Relaxed surfaces of Co2CuTe (P-3m1)

Miller indices refer to the conventional cell with roughly a = 4.0 Å, c = 9.1 Å. A slab's termination, or an adsorbate's site, needn't be the most stable one. Unless it was free, the lattice is the bulk crystal's, which may come from another functional.

A (0001) slab (8 Co, 4 Cu and 4 Te atoms), relaxed in r2SCAN:
16
Lattice="4.0514 0 0 -2.0257 3.5086 0 0 0 30.3849" pbc="T T F"
Te 2.026 1.17 7.129
Cu 0 2.339 8.222
Co 0 0 9.115
Co 2.026 1.17 9.828
Co 0 2.339 10.736
Co 0 0 11.441
Cu 2.026 1.17 12.339
Te 0 2.339 13.438
Te 2.026 1.17 16.947
Cu 0 2.339 18.046
Co 0 0 18.944
Co 2.026 1.17 19.649
Co 0 2.339 20.557
Co 0 0 21.27
Cu 2.026 1.17 22.163
Te 0 2.339 23.256
